Relaxed structures from a DFT study of an adatom of Sn on free-standing monolayer 1T-SnSe2

They can include metastable forms and reference structures, such as a clean host or a free molecule. Learned potentials proposed many of the starting structures, and made any amorphous part.

A slab (Se72Sn37, charge +1, net moment 1 μB), relaxed in r2SCAN+rVV10:
109
Lattice="22.8928 0 0 -11.4464 19.8258 0 0 0 19" pbc="T T F"
Se 17.116 1.103 7.044
Se 21.039 1.129 7.05
Se 1.965 1.114 7.057
Se 5.741 1.096 7.117
Se 9.532 1.087 7.123
Se 13.304 1.119 7.079
Se 0.043 4.443 7.051
Se 3.857 4.426 7.082
Se 7.63 4.409 7.101
Se 11.426 4.422 7.087
Se 15.212 4.439 7.062
Se 19.097 4.368 7.14
Se -1.912 7.703 7.127
Se 1.916 7.727 7.11
Se 5.729 7.707 7.102
Se 9.536 7.71 7.1
Se 13.352 7.717 7.107
Se 17.174 7.71 7.124
Se 0.005 11.026 7.15
Se 3.804 11.016 7.126
Se 7.639 10.99 7.098
Se 11.45 11.011 7.116
Se 15.274 11.023 7.14
Se 5.718 14.267 7.093
Se 9.544 14.258 7.082
Se 13.355 14.324 7.14
Se -7.64 17.619 7.141
Se 7.61 17.567 7.059
Se -3.818 11.024 7.154
Se -5.717 14.313 7.161
Se -1.904 14.321 7.169
Se 1.914 14.322 7.159
Se -3.804 17.618 7.156
Se 0.005 17.622 7.157
Se 3.873 17.649 7.182
Se 11.424 17.652 7.157
Sn 7.626 19.823 8.445
Sn 0.106 0.061 8.613
Sn 15.167 0.068 8.646
Sn 1.966 3.336 8.644
Sn -1.802 3.362 8.606
Sn 17.069 3.351 8.624
Sn 9.53 16.409 8.646
Sn 3.852 0 8.693
Sn 7.634 -0.001 8.718
Sn 11.417 0.002 8.71
Sn 5.741 3.309 8.683
Sn 9.526 3.309 8.688
Sn 13.302 3.337 8.658
Sn -3.817 6.624 8.707
Sn 0.02 6.636 8.681
Sn 3.831 6.619 8.68
Sn 7.634 6.608 8.684
Sn 11.436 6.619 8.681
Sn 15.247 6.634 8.683
Sn -5.721 9.919 8.721
Sn -1.907 9.92 8.725
Sn 1.91 9.914 8.713
Sn 5.723 9.897 8.692
Sn 9.545 9.896 8.688
Sn 13.357 9.913 8.705
Sn -7.622 13.214 8.73
Sn -3.813 13.217 8.747
Sn -0.002 13.218 8.743
Sn 3.804 13.19 8.716
Sn 7.634 13.154 8.676
Sn 11.463 13.19 8.7
Sn 5.735 16.406 8.662
Sn -9.523 16.51 8.724
Sn -5.715 16.517 8.736
Sn -1.907 16.518 8.745
Sn 1.902 16.518 8.751
Se 19.084 2.146 10.216
Se -0.002 2.204 10.215
Se 15.227 2.211 10.241
Se -1.893 5.477 10.249
Se 1.911 5.508 10.249
Se 5.789 18.766 10.245
Se 9.492 18.762 10.226
Se 3.819 2.206 10.254
Se 7.622 2.208 10.279
Se 11.451 2.212 10.264
Se 5.725 5.505 10.26
Se 9.539 5.516 10.263
Se 13.354 5.508 10.253
Se 17.159 5.5 10.257
Se -3.819 8.796 10.3
Se 0.009 8.796 10.291
Se 3.814 8.799 10.278
Se 7.641 8.802 10.267
Se 11.439 8.803 10.274
Se 15.267 8.8 10.286
Se -5.724 12.11 10.314
Se -1.905 12.115 10.32
Se 1.914 12.109 10.308
Se 5.731 12.11 10.274
Se 9.542 12.108 10.268
Se 13.351 12.119 10.295
Se -7.643 15.421 10.314
Se -3.81 15.419 10.325
Se 0.003 15.421 10.33
Se 3.859 15.412 10.297
Se 7.618 15.384 10.259
Se 11.439 15.413 10.276
Se -5.729 18.738 10.301
Se -1.904 18.731 10.309
Se -9.556 18.752 10.261
Se 1.925 18.768 10.29
Sn 19.118 0.027 11.956

A slab (Se72Sn37, charge +2), relaxed in HSE06:
109
Lattice="22.9362 0 0 -11.4681 19.8634 0 0 0 19" pbc="T T F"
Se 3.904 4.459 6.936
Se 15.213 4.459 6.936
Se 9.558 14.253 6.936
Se 5.722 1.094 7.047
Se 9.558 1.095 7.039
Se 13.394 1.094 7.046
Se 7.664 4.41 6.999
Se 11.453 4.41 6.999
Se 1.899 7.717 7.046
Se 5.741 7.74 6.999
Se 9.558 7.724 6.987
Se 13.375 7.74 6.999
Se 17.218 7.717 7.046
Se 3.818 11.038 7.038
Se 7.636 11.022 6.998
Se 11.481 11.022 6.999
Se 15.299 11.038 7.039
Se 5.735 14.361 7.046
Se 13.382 14.361 7.047
Se 1.849 1.104 7.141
Se 17.268 1.104 7.14
Se -0.029 4.357 7.141
Se 19.146 4.357 7.14
Se -1.91 7.697 7.083
Se -3.814 11.03 7.064
Se -0.005 11.03 7.063
Se -1.91 14.345 7.069
Se -5.733 14.353 7.064
Se 1.913 14.353 7.063
Se -7.667 17.669 7.084
Se -3.829 17.652 7.064
Se 0.009 17.652 7.064
Se 3.848 17.669 7.083
Se 7.68 17.71 7.14
Se 11.437 17.71 7.141
Se 21.027 1.103 7.26
Sn 2.087 3.411 8.461
Sn 17.03 3.41 8.461
Sn 9.558 16.351 8.461
Sn 5.787 3.315 8.571
Sn 9.558 3.311 8.585
Sn 13.33 3.315 8.571
Sn -3.831 6.644 8.647
Sn 0.012 6.644 8.647
Sn 7.658 6.627 8.559
Sn 11.459 6.627 8.559
Sn 3.855 6.663 8.57
Sn 15.262 6.663 8.571
Sn -5.732 9.942 8.613
Sn -1.91 9.941 8.637
Sn 1.913 9.942 8.613
Sn 5.736 9.931 8.584
Sn 9.558 9.919 8.559
Sn 13.381 9.931 8.585
Sn -7.634 13.236 8.614
Sn -3.818 13.243 8.633
Sn -0.002 13.243 8.632
Sn 3.814 13.236 8.613
Sn 7.626 13.194 8.57
Sn 11.491 13.194 8.571
Sn -9.54 16.531 8.648
Sn -5.724 16.547 8.638
Sn -1.91 16.548 8.633
Sn 1.904 16.547 8.637
Sn 5.72 16.531 8.647
Sn -7.618 19.86 8.648
Sn -3.811 19.857 8.614
Sn -0.008 19.857 8.613
Sn 3.799 19.86 8.647
Sn -1.91 3.329 8.772
Sn -11.45 19.853 8.772
Sn 7.631 19.853 8.771
Se 3.812 2.253 10.141
Se 15.305 2.253 10.14
Se 1.947 5.483 10.14
Se 5.74 5.519 10.122
Se 9.558 5.523 10.132
Se 13.377 5.519 10.122
Se 17.17 5.483 10.14
Se 7.652 8.824 10.132
Se 11.464 8.824 10.132
Se 9.558 12.133 10.122
Se 7.693 15.436 10.14
Se 11.423 15.436 10.14
Se 7.649 2.213 10.163
Se 11.468 2.213 10.163
Se -1.91 5.541 10.247
Se -3.83 8.83 10.2
Se 0.011 8.83 10.2
Se 3.831 8.826 10.162
Se 15.286 8.826 10.163
Se -5.736 12.136 10.188
Se -1.91 12.137 10.201
Se 1.917 12.136 10.187
Se 5.74 12.134 10.162
Se 13.376 12.134 10.163
Se -7.646 15.439 10.201
Se -3.822 15.449 10.201
Se 0.003 15.449 10.201
Se 3.827 15.439 10.2
Se -9.535 18.747 10.248
Se 5.715 18.747 10.247
Se -5.726 18.766 10.201
Se -1.91 18.763 10.188
Se 1.906 18.766 10.2
Se -0.02 2.194 10.393
Se 19.136 2.194 10.392
Se 9.558 18.784 10.392
Sn 21.026 1.103 12.064

A slab (Se72Sn37, charge +1, net moment 1 μB), relaxed in HSE06:
109
Lattice="22.9362 0 0 -11.4681 19.8634 0 0 0 19" pbc="T T F"
Se 9.569 1.107 7.046
Se 13.368 1.106 7.049
Se 17.124 1.15 6.989
Se 5.811 1.15 6.982
Se 7.652 4.426 7.047
Se 11.468 4.415 7.042
Se 15.284 4.424 7.05
Se 9.551 7.714 7.046
Se 13.384 7.714 7.047
Se 11.467 10.946 6.982
Se 1.871 1.077 7.136
Se 21.062 1.077 7.139
Se -0.001 4.389 7.109
Se 3.815 4.415 7.078
Se 19.12 4.414 7.082
Se -1.912 7.728 7.099
Se 1.91 7.729 7.098
Se 5.722 7.732 7.078
Se 17.213 7.731 7.079
Se -3.82 11.034 7.096
Se 0 11.036 7.104
Se 3.82 11.035 7.098
Se 7.641 11.043 7.077
Se 15.294 11.042 7.075
Se -1.909 14.345 7.095
Se 1.909 14.346 7.097
Se -5.757 14.36 7.103
Se 5.756 14.361 7.107
Se 9.561 14.396 7.135
Se 13.373 14.395 7.133
Se -7.691 17.639 7.133
Se 0 17.645 7.078
Se 7.689 17.639 7.138
Se -3.827 17.652 7.075
Se 3.827 17.652 7.08
Se 11.467 17.658 7.245
Sn 3.973 0.088 8.504
Sn 18.963 0.088 8.51
Sn 11.468 13.07 8.503
Sn 7.688 0.004 8.61
Sn 11.468 0.001 8.631
Sn 15.247 0.004 8.615
Sn 5.758 3.348 8.611
Sn 9.565 3.317 8.611
Sn 13.37 3.317 8.614
Sn 17.178 3.348 8.617
Sn 7.644 6.623 8.631
Sn 11.468 6.612 8.611
Sn 15.291 6.623 8.632
Sn -5.725 9.928 8.648
Sn 5.725 9.928 8.65
Sn 9.537 9.894 8.611
Sn 13.398 9.894 8.61
Sn -1.903 16.549 8.647
Sn 1.902 16.549 8.65
Sn 0 0.033 8.741
Sn -1.923 3.334 8.672
Sn 1.922 3.334 8.669
Sn -3.823 6.633 8.652
Sn 0 6.628 8.669
Sn 3.822 6.633 8.65
Sn -1.909 9.935 8.667
Sn 1.908 9.934 8.667
Sn -7.632 13.222 8.665
Sn -3.818 13.241 8.664
Sn -0.001 13.241 8.666
Sn 3.817 13.241 8.667
Sn 7.631 13.222 8.668
Sn -9.53 16.538 8.738
Sn 9.529 16.538 8.741
Sn -5.71 16.553 8.665
Sn 5.708 16.553 8.67
Se 3.854 2.197 10.175
Se 7.646 2.209 10.166
Se 11.467 2.219 10.183
Se 15.288 2.209 10.17
Se 19.082 2.198 10.181
Se -1.927 5.515 10.233
Se 1.927 5.514 10.232
Se 5.734 5.512 10.202
Se 9.565 5.514 10.182
Se 13.369 5.514 10.183
Se 17.201 5.513 10.205
Se -3.826 8.829 10.223
Se -0.001 8.833 10.234
Se 3.825 8.828 10.223
Se 7.651 8.833 10.202
Se 11.468 8.829 10.166
Se 15.284 8.834 10.202
Se -5.746 12.13 10.228
Se -1.91 12.139 10.232
Se 1.908 12.139 10.233
Se 5.745 12.129 10.231
Se 9.581 12.118 10.175
Se 13.355 12.119 10.174
Se -3.82 15.466 10.228
Se -0.001 15.454 10.222
Se 3.818 15.466 10.231
Se -5.728 18.793 10.173
Se -1.918 18.765 10.201
Se 1.915 18.764 10.204
Se 5.726 18.792 10.18
Se 0.001 2.225 10.257
Se -7.631 15.442 10.252
Se 7.63 15.441 10.256
Se 11.468 15.477 10.365
Se -9.58 18.747 10.365
Se 9.581 18.747 10.368
Sn 11.47 17.656 12.018

A slab (Se72Sn37), relaxed in HSE06:
109
Lattice="22.9362 0 0 -11.4681 19.8634 0 0 0 19" pbc="T T F"
Se 5.808 1.147 7.01
Se 17.128 1.147 7.011
Se 11.468 10.951 7.01
Se 1.86 1.099 7.128
Se 9.562 1.107 7.063
Se 13.373 1.108 7.063
Se 21.076 1.1 7.128
Se -0.001 4.387 7.114
Se 3.818 4.418 7.086
Se 7.651 4.419 7.062
Se 11.468 4.415 7.058
Se 15.285 4.419 7.063
Se 19.118 4.419 7.088
Se -1.918 7.736 7.106
Se 1.916 7.735 7.105
Se 5.716 7.736 7.087
Se 9.556 7.719 7.062
Se 13.38 7.719 7.063
Se 17.219 7.737 7.09
Se -3.818 11.028 7.107
Se -0.001 11.037 7.113
Se 3.817 11.027 7.106
Se 7.64 11.039 7.087
Se 15.296 11.039 7.089
Se -1.902 14.347 7.108
Se 1.9 14.347 7.107
Se -5.759 14.361 7.116
Se 5.758 14.361 7.115
Se 9.536 14.394 7.128
Se 13.401 14.394 7.128
Se -7.676 17.616 7.129
Se -0.001 17.637 7.09
Se 7.675 17.615 7.128
Se -3.823 17.652 7.089
Se 3.821 17.652 7.088
Se 11.467 17.657 7.235
Sn 3.953 0.077 8.537
Sn 18.983 0.076 8.539
Sn 11.468 13.093 8.537
Sn 7.681 0.002 8.628
Sn 11.468 -0.001 8.646
Sn 15.254 0.002 8.628
Sn 5.752 3.343 8.627
Sn 9.564 3.316 8.627
Sn 13.372 3.316 8.628
Sn 17.183 3.343 8.628
Sn 7.643 6.624 8.644
Sn 11.468 6.614 8.627
Sn 15.293 6.624 8.645
Sn 9.539 9.901 8.627
Sn 13.397 9.901 8.628
Sn -0.001 0.043 8.718
Sn -1.924 3.332 8.677
Sn 1.923 3.332 8.676
Sn -3.822 6.631 8.66
Sn 0 6.625 8.674
Sn 3.821 6.631 8.658
Sn -5.726 9.93 8.661
Sn -1.91 9.934 8.675
Sn 1.909 9.934 8.674
Sn 5.725 9.929 8.659
Sn -7.634 13.223 8.678
Sn -3.821 13.242 8.676
Sn -0.001 13.241 8.676
Sn 3.82 13.242 8.675
Sn 7.633 13.222 8.677
Sn -9.522 16.533 8.718
Sn -1.905 16.549 8.662
Sn 1.904 16.548 8.661
Sn 9.52 16.533 8.718
Sn -5.711 16.554 8.678
Sn 5.71 16.554 8.678
Se 3.855 2.226 10.196
Se 7.647 2.21 10.182
Se 11.467 2.226 10.197
Se 15.288 2.21 10.183
Se 19.081 2.227 10.197
Se -1.934 5.512 10.241
Se 1.934 5.512 10.24
Se 5.731 5.509 10.213
Se 9.571 5.51 10.196
Se 13.364 5.51 10.197
Se 17.205 5.509 10.214
Se -3.825 8.828 10.233
Se 0 8.838 10.24
Se 3.825 8.828 10.231
Se 7.652 8.837 10.213
Se 11.467 8.826 10.182
Se 15.283 8.837 10.215
Se -5.753 12.124 10.242
Se -1.904 12.136 10.241
Se 1.904 12.135 10.241
Se 5.752 12.124 10.24
Se 9.557 12.103 10.197
Se 13.378 12.103 10.198
Se -3.819 15.474 10.242
Se 0 15.453 10.234
Se 3.818 15.473 10.241
Se -5.704 18.781 10.198
Se -1.922 18.764 10.215
Se 1.921 18.764 10.215
Se 5.702 18.78 10.198
Se 0 2.226 10.256
Se -7.633 15.443 10.258
Se 7.63 15.442 10.257
Se 11.467 15.483 10.349
Se -9.586 18.746 10.348
Se 9.584 18.745 10.349
Sn 11.468 17.658 11.99

A slab (Se72Sn37, net moment 2 μB), relaxed in HSE06:
109
Lattice="22.9362 0 0 -11.4681 19.8634 0 0 0 19" pbc="T T F"
Se 5.812 1.143 7
Se 17.127 1.146 7.008
Se 11.471 10.951 7
Se 9.572 1.104 7.066
Se 13.368 1.095 7.068
Se 0.008 4.402 7.129
Se 3.81 4.424 7.101
Se 7.657 4.434 7.07
Se 11.464 4.42 7.063
Se 15.292 4.431 7.07
Se 19.115 4.422 7.101
Se -1.909 7.726 7.124
Se 1.91 7.721 7.125
Se 5.724 7.729 7.107
Se 9.549 7.705 7.071
Se 13.386 7.709 7.069
Se 17.213 7.722 7.101
Se -3.813 11.04 7.118
Se -0.004 11.04 7.129
Se 3.824 11.04 7.124
Se 7.633 11.046 7.101
Se 15.288 11.046 7.093
Se -1.909 14.334 7.117
Se 1.91 14.34 7.122
Se 5.752 14.344 7.127
Se -5.753 14.354 7.119
Se 9.559 14.385 7.149
Se 13.373 14.377 7.139
Se -7.68 17.649 7.138
Se 0.006 17.649 7.098
Se -3.831 17.657 7.091
Se 3.82 17.655 7.098
Se 1.876 1.078 7.151
Se 21.062 1.068 7.153
Se 7.693 17.645 7.15
Se 11.455 17.669 7.25
Sn 3.974 0.085 8.518
Sn 18.966 0.084 8.527
Sn 11.47 13.071 8.519
Sn 7.689 0.003 8.628
Sn 15.25 0.001 8.635
Sn 5.758 3.346 8.636
Sn 9.566 3.315 8.633
Sn 13.373 3.315 8.634
Sn 17.182 3.346 8.637
Sn 11.469 6.611 8.634
Sn 9.539 9.894 8.636
Sn 13.398 9.894 8.631
Sn 11.469 -0.001 8.651
Sn -1.919 3.332 8.692
Sn 1.924 3.333 8.692
Sn -3.82 6.631 8.675
Sn 0.002 6.627 8.694
Sn 3.824 6.631 8.678
Sn 7.646 6.621 8.658
Sn 15.293 6.622 8.654
Sn -5.726 9.929 8.67
Sn -1.909 9.934 8.692
Sn 1.91 9.933 8.695
Sn 5.727 9.927 8.678
Sn -7.633 13.224 8.681
Sn -3.819 13.241 8.685
Sn 0 13.24 8.691
Sn 3.819 13.239 8.693
Sn 7.632 13.221 8.691
Sn -9.53 16.537 8.742
Sn -1.904 16.548 8.667
Sn 1.905 16.546 8.672
Sn 5.712 16.549 8.689
Sn -5.712 16.552 8.679
Sn 0.003 0.032 8.754
Sn 9.531 16.534 8.752
Se 3.85 2.183 10.198
Se 7.656 2.2 10.189
Se 11.465 2.209 10.204
Se 15.296 2.201 10.191
Se 19.079 2.186 10.201
Se 5.739 5.517 10.23
Se 9.568 5.513 10.206
Se 13.374 5.52 10.205
Se 17.201 5.513 10.227
Se -3.821 8.822 10.248
Se 7.651 8.823 10.231
Se 11.477 8.819 10.19
Se 15.279 8.824 10.225
Se -5.746 12.139 10.248
Se 9.588 12.129 10.197
Se 13.355 12.122 10.191
Se 0.005 15.448 10.245
Se -3.826 15.459 10.247
Se -5.729 18.795 10.189
Se -1.915 18.773 10.221
Se 1.916 18.766 10.224
Se 5.732 18.801 10.198
Se 0.011 2.216 10.278
Se -1.923 5.522 10.257
Se 1.928 5.515 10.258
Se -0.004 8.825 10.261
Se 3.833 8.82 10.253
Se -1.912 12.142 10.255
Se 1.911 12.146 10.26
Se 5.746 12.13 10.257
Se -7.621 15.433 10.267
Se 7.639 15.431 10.276
Se 3.815 15.457 10.255
Se 11.46 15.463 10.382
Se -9.576 18.762 10.381
Se 9.579 18.751 10.381
Sn 11.474 17.652 12

A slab (Se72Sn37, charge -1, net moment 1 μB), relaxed in r2SCAN+rVV10:
109
Lattice="22.8928 0 0 -11.4464 19.8258 0 0 0 19" pbc="T T F"
Se 9.55 1.103 7.34
Se 3.817 4.394 7.337
Se 7.635 4.406 7.338
Se 11.451 4.398 7.34
Se 15.267 4.403 7.347
Se -1.899 7.713 7.331
Se 1.902 7.713 7.322
Se 5.736 7.715 7.337
Se 13.363 7.716 7.344
Se 17.164 7.714 7.33
Se -3.815 11.017 7.335
Se 0.002 11.008 7.329
Se 3.815 11.026 7.35
Se -1.914 14.322 7.329
Se -3.817 17.615 7.344
Se 0.007 17.624 7.346
Se 1.915 1.093 7.397
Se 5.715 1.101 7.351
Se 13.356 1.1 7.357
Se 17.187 1.091 7.408
Se -0.009 4.404 7.352
Se 19.09 4.397 7.355
Se 9.535 7.717 7.35
Se 7.642 11.016 7.396
Se 11.442 11.027 7.403
Se 15.267 11.019 7.356
Se 9.548 14.224 7.444
Se -5.722 14.314 7.356
Se 1.924 14.314 7.353
Se -7.641 17.626 7.403
Se 3.833 17.616 7.407
Se 11.532 17.664 7.442
Se 20.975 1.088 7.455
Se 5.73 14.334 7.454
Se 13.333 14.33 7.453
Se 7.548 17.674 7.458
Sn 9.546 16.519 8.719
Sn 7.639 0.003 8.925
Sn 11.446 0.003 8.928
Sn 1.922 3.331 8.934
Sn 5.732 3.306 8.921
Sn 9.543 3.304 8.917
Sn 13.354 3.306 8.928
Sn 17.163 3.33 8.942
Sn -3.813 6.615 8.913
Sn 0.005 6.614 8.908
Sn 3.815 6.61 8.906
Sn 7.635 6.602 8.921
Sn 11.45 6.603 8.925
Sn 15.269 6.611 8.915
Sn -5.716 9.91 8.915
Sn -1.905 9.913 8.905
Sn 1.906 9.908 8.907
Sn 5.709 9.89 8.932
Sn 13.375 9.891 8.941
Sn -3.808 13.215 8.915
Sn -0.003 13.214 8.911
Sn -5.692 16.517 8.941
Sn -1.904 16.517 8.914
Sn 1.884 16.517 8.941
Sn 3.84 0.012 8.966
Sn 15.246 0.011 8.974
Sn 0.036 0.057 9.041
Sn -1.904 3.33 8.963
Sn 9.542 9.888 8.965
Sn -7.608 13.206 8.966
Sn 3.796 13.203 8.96
Sn 7.601 13.159 9.041
Sn 11.48 13.162 9.045
Sn -9.472 16.522 9.044
Sn 19.05 0.055 9.055
Sn 5.663 16.521 9.055
Se 3.839 2.22 10.517
Se 7.643 2.216 10.497
Se 11.442 2.206 10.499
Se 15.246 2.228 10.527
Se -1.894 5.535 10.51
Se 1.915 5.532 10.495
Se 5.731 5.506 10.492
Se 9.534 5.494 10.496
Se 13.368 5.506 10.498
Se 17.159 5.532 10.503
Se -3.807 8.82 10.489
Se 0.001 8.812 10.484
Se 3.8 8.796 10.495
Se 7.628 8.783 10.516
Se 11.453 8.791 10.522
Se 15.284 8.788 10.502
Se -5.687 12.098 10.514
Se -1.91 12.108 10.488
Se 1.893 12.095 10.508
Se -3.783 15.413 10.502
Se -0.024 15.419 10.502
Se -5.702 18.731 10.522
Se -1.897 18.717 10.498
Se 1.879 18.728 10.526
Se 0.046 2.288 10.554
Se 19.04 2.28 10.559
Se 5.672 12.037 10.552
Se 13.392 12.037 10.559
Se 9.549 12.079 10.591
Se -7.541 15.428 10.559
Se 3.731 15.413 10.557
Se -9.499 18.738 10.59
Se 5.708 18.736 10.603
Se 7.228 15.184 10.821
Se 11.847 15.189 10.805
Se 9.542 19.193 10.818
Sn 9.524 16.527 11.678

A slab (Se72Sn37, charge -1, net moment 1 μB), relaxed in r2SCAN+rVV10:
109
Lattice="22.8928 0 0 -11.4464 19.8258 0 0 0 19" pbc="T T F"
Se 3.882 4.436 7.018
Se 15.2 4.442 7.049
Se 9.547 14.245 7.015
Se 1.891 1.074 7.124
Se 5.719 1.098 7.088
Se 9.552 1.085 7.099
Se 13.353 1.1 7.115
Se -0.042 4.401 7.145
Se 7.643 4.405 7.068
Se 11.448 4.396 7.081
Se -1.9 7.687 7.138
Se 1.893 7.715 7.101
Se 5.736 7.716 7.065
Se 9.538 7.709 7.063
Se 13.364 7.713 7.081
Se 17.171 7.711 7.117
Se -3.816 11.016 7.123
Se 0.003 11.012 7.118
Se 3.8 11.023 7.096
Se 7.631 10.999 7.063
Se 11.454 11.004 7.066
Se 15.283 11.01 7.1
Se -5.707 14.311 7.107
Se -1.911 14.319 7.118
Se 1.911 14.316 7.116
Se 5.711 14.328 7.097
Se 13.356 14.323 7.087
Se -7.649 17.633 7.112
Se -3.802 17.613 7.107
Se -0.002 17.623 7.12
Se 3.839 17.628 7.134
Se 7.614 17.663 7.141
Se 11.462 17.651 7.122
Se 17.204 1.075 7.155
Se 20.969 1.11 7.242
Se 19.117 4.39 7.157
Sn 5.76 3.303 8.645
Sn 2.036 3.372 8.566
Sn 17.047 3.375 8.597
Sn 3.836 6.635 8.65
Sn 7.64 6.61 8.643
Sn 9.541 9.904 8.642
Sn 7.618 13.186 8.646
Sn 11.466 13.185 8.642
Sn 9.544 16.376 8.563
Sn -1.903 3.347 8.746
Sn 9.541 3.3 8.67
Sn 13.322 3.303 8.673
Sn -3.823 6.627 8.726
Sn 0.014 6.629 8.714
Sn 11.443 6.611 8.656
Sn 15.247 6.637 8.674
Sn -5.719 9.92 8.696
Sn -1.905 9.914 8.71
Sn 1.909 9.919 8.686
Sn 5.724 9.912 8.66
Sn 13.359 9.913 8.67
Sn -7.621 13.213 8.678
Sn -3.811 13.217 8.696
Sn 0.001 13.217 8.698
Sn 3.811 13.212 8.683
Sn -9.524 16.501 8.69
Sn -5.718 16.518 8.689
Sn -1.906 16.518 8.695
Sn 1.908 16.518 8.706
Sn 5.713 16.499 8.709
Sn -11.405 19.801 8.724
Sn -7.606 19.822 8.691
Sn -3.807 19.819 8.678
Sn -0.004 19.819 8.693
Sn 3.795 19.823 8.722
Sn 7.596 19.8 8.743
Se 3.844 2.217 10.23
Se 1.936 5.511 10.242
Se 5.738 5.502 10.217
Se 9.53 5.517 10.235
Se 13.356 5.506 10.239
Se 7.647 8.802 10.226
Se 11.434 8.814 10.235
Se 5.729 12.115 10.248
Se 9.55 12.107 10.214
Se 13.341 12.119 10.249
Se 7.641 15.393 10.238
Se 11.447 15.387 10.228
Se 7.623 2.212 10.25
Se 11.452 2.203 10.264
Se 15.238 2.228 10.264
Se -1.892 5.515 10.314
Se 17.135 5.515 10.265
Se -3.831 8.817 10.297
Se 0.025 8.807 10.288
Se 3.82 8.807 10.251
Se 15.263 8.805 10.265
Se -5.716 12.114 10.272
Se -1.911 12.122 10.283
Se 1.921 12.109 10.271
Se -7.643 15.414 10.271
Se -3.809 15.416 10.273
Se -0.006 15.42 10.281
Se 3.832 15.4 10.285
Se -9.51 18.708 10.288
Se -5.724 18.738 10.272
Se -1.902 18.72 10.271
Se 1.895 18.735 10.294
Se 5.724 18.707 10.31
Se -0.006 2.204 10.384
Se 19.096 2.19 10.393
Se 9.533 18.731 10.383
Sn 21.001 1.093 11.985

A slab (Se72Sn37, charge -1, net moment 1 μB), relaxed in r2SCAN+rVV10:
109
Lattice="22.8928 0 0 -11.4464 19.8258 0 0 0 19" pbc="T T F"
Se 9.536 14.126 7.129
Se 7.484 17.715 7.105
Se 11.599 17.722 7.114
Se 1.941 1.124 7.215
Se 5.75 1.107 7.228
Se 9.537 1.097 7.238
Se 13.332 1.107 7.224
Se 17.134 1.124 7.209
Se 3.82 4.423 7.246
Se 7.633 4.408 7.239
Se 11.445 4.41 7.238
Se 15.259 4.421 7.242
Se 5.713 7.692 7.246
Se 9.541 7.677 7.227
Se 13.362 7.692 7.244
Se 3.806 11.023 7.25
Se 7.622 10.979 7.215
Se 11.457 10.978 7.213
Se 15.273 11.026 7.25
Se -5.722 14.3 7.249
Se 1.905 14.3 7.248
Se -7.584 17.641 7.208
Se -3.8 17.625 7.243
Se -0.014 17.623 7.24
Se 3.77 17.643 7.204
Se 20.992 1.07 7.269
Se -0.008 4.412 7.253
Se 19.087 4.415 7.251
Se -1.908 7.704 7.264
Se 1.909 7.701 7.259
Se 17.175 7.702 7.258
Se -3.81 11.015 7.261
Se -0.003 11.017 7.262
Se -1.905 14.308 7.256
Se 5.748 14.312 7.271
Se 13.339 14.314 7.273
Sn 9.537 16.53 8.429
Sn 0.074 0.023 8.771
Sn 3.856 0.021 8.798
Sn 7.642 0 8.82
Sn 11.437 0 8.818
Sn 15.223 0.021 8.793
Sn 19.004 0.022 8.766
Sn -1.907 3.305 8.841
Sn 1.918 3.316 8.824
Sn 5.73 3.31 8.822
Sn 9.539 3.303 8.82
Sn 13.349 3.31 8.819
Sn 17.162 3.316 8.82
Sn -3.814 6.605 8.837
Sn 0 6.605 8.838
Sn 3.816 6.606 8.832
Sn 7.629 6.6 8.82
Sn 11.45 6.599 8.819
Sn 15.263 6.606 8.83
Sn -5.72 9.91 8.836
Sn -1.907 9.91 8.841
Sn 1.907 9.911 8.836
Sn 5.716 9.897 8.821
Sn 9.54 9.868 8.799
Sn 13.363 9.897 8.82
Sn 7.644 13.141 8.775
Sn 11.435 13.142 8.775
Sn -7.619 13.212 8.836
Sn -3.812 13.214 8.836
Sn -0.001 13.215 8.835
Sn 3.807 13.213 8.836
Sn -5.703 16.52 8.818
Sn -1.907 16.52 8.83
Sn 1.89 16.52 8.816
Sn -9.477 16.573 8.764
Sn 5.664 16.574 8.76
Se 0.015 2.173 10.397
Se 3.831 2.194 10.397
Se 7.636 2.197 10.398
Se 11.443 2.199 10.397
Se 15.248 2.191 10.392
Se 19.061 2.177 10.395
Se -1.909 5.508 10.421
Se 1.914 5.508 10.413
Se 5.725 5.513 10.406
Se 9.541 5.51 10.396
Se 13.35 5.513 10.404
Se 17.168 5.508 10.41
Se -3.815 8.802 10.418
Se 0.001 8.804 10.419
Se 3.821 8.803 10.412
Se 7.64 8.796 10.397
Se 11.44 8.794 10.395
Se 15.257 8.804 10.411
Se -5.724 12.121 10.419
Se -1.905 12.12 10.417
Se 1.907 12.122 10.418
Se 5.744 12.122 10.392
Se 9.535 12.106 10.373
Se 13.341 12.121 10.391
Se -7.633 15.427 10.389
Se -3.816 15.419 10.411
Se 0.002 15.417 10.409
Se 3.819 15.432 10.388
Se 7.545 15.37 10.426
Se 11.539 15.366 10.432
Se -9.52 18.746 10.37
Se -5.715 18.739 10.393
Se -1.909 18.732 10.405
Se 1.905 18.74 10.39
Se 5.698 18.746 10.365
Se 9.539 18.801 10.413
Sn 9.547 16.486 11.895
